Relaxed structures: R-3m RbNdO2(0001) on P63/mmc MoTe2(0001)

2 cells of RbNdO2(0001) on 2 of MoTe2(0001), with [11-20] along [11-20]; the film is strained by −2.4% and −2.4% in the plane and +2.0% along its normal. The learned potential PET-MAD placed the film on the substrate, for up to three pairs of terminations. DFT then relaxed up to 6 Å on each side of the interface, with the rest of the substrate held and the rest of the film rigid, and the same atoms of each slab alone.

The interface (8 Mo, 6 Nd, 12 O, 6 Rb and 16 Te atoms), relaxed in r2SCAN+rVV10:
48
Lattice="3.5458 0 0 0 6.1415 0 0 0 61.44" pbc="T T F"
Te 1.768 1.024 6.931
Te 3.541 4.094 6.931
Mo 3.539 2.048 8.72
Mo 1.766 5.119 8.72
Te 1.767 1.024 10.514
Te 3.54 4.094 10.514
Te 0 2.047 13.992
Te 1.773 5.118 13.992
Mo 1.773 1.024 15.787
Mo 0 4.094 15.787
Te 0 2.047 17.583
Te 1.773 5.118 17.583
Te 1.773 1.024 21.112
Te 0 4.094 21.112
Mo 0 2.047 22.907
Mo 1.773 5.118 22.907
Te 1.773 1.024 24.702
Te 0 4.094 24.702
Te 0.005 2.047 28.165
Te 1.778 5.12 28.173
Mo 1.778 1.036 29.967
Mo 0.005 4.085 29.966
Te 1.778 5.123 31.743
Te 0.005 2.044 31.763
Rb 3.545 4.175 35.074
O 1.771 5.28 36.874
O 3.544 2.401 37.032
Nd 3.544 0.284 38.013
Nd 1.771 3.34 38.257
O 1.771 1.235 39.336
O 3.544 4.424 39.432
Rb 3.545 2.328 41.446
Rb 1.772 5.399 41.446
O 3.543 0.28 43.53
O 1.77 3.35 43.53
Nd 1.77 1.304 44.771
Nd 3.543 4.375 44.771
O 3.544 2.328 46.01
O 1.771 5.399 46.01
Rb 3.545 0.281 48.094
Rb 1.772 3.351 48.094
O 3.541 4.322 50.066
O 1.769 1.379 50.172
Nd 1.769 5.409 51.278
Nd 3.541 2.334 51.562
O 3.545 0.217 52.543
O 1.769 3.48 52.74
Rb 3.543 4.606 54.546

The strained slab of R-3m RbNdO2(0001) alone (6 Nd, 12 O and 6 Rb atoms), relaxed in r2SCAN+rVV10:
24
Lattice="3.5458 0 0 0 6.1415 0 0 0 33.6" pbc="T T F"
Rb 0.002 4.183 7.161
O 1.774 5.284 8.869
O 0.001 2.408 9.038
Nd 0.001 0.296 10.051
Nd 1.774 3.347 10.294
O 1.774 1.239 11.354
O 0.001 4.436 11.446
Rb 0.002 2.338 13.478
Rb 1.775 5.409 13.478
O 0.001 0.289 15.563
O 1.773 3.36 15.563
Nd 1.774 1.314 16.803
Nd 0.001 4.385 16.803
O 0.002 2.338 18.043
O 1.775 5.409 18.043
Rb 0.002 0.291 20.127
Rb 1.775 3.361 20.127
O 3.545 4.332 22.099
O 1.773 1.388 22.204
Nd 1.772 5.419 23.31
Nd 3.544 2.344 23.594
O 0.003 0.227 24.576
O 1.772 3.49 24.773
Rb 0.001 4.616 26.578
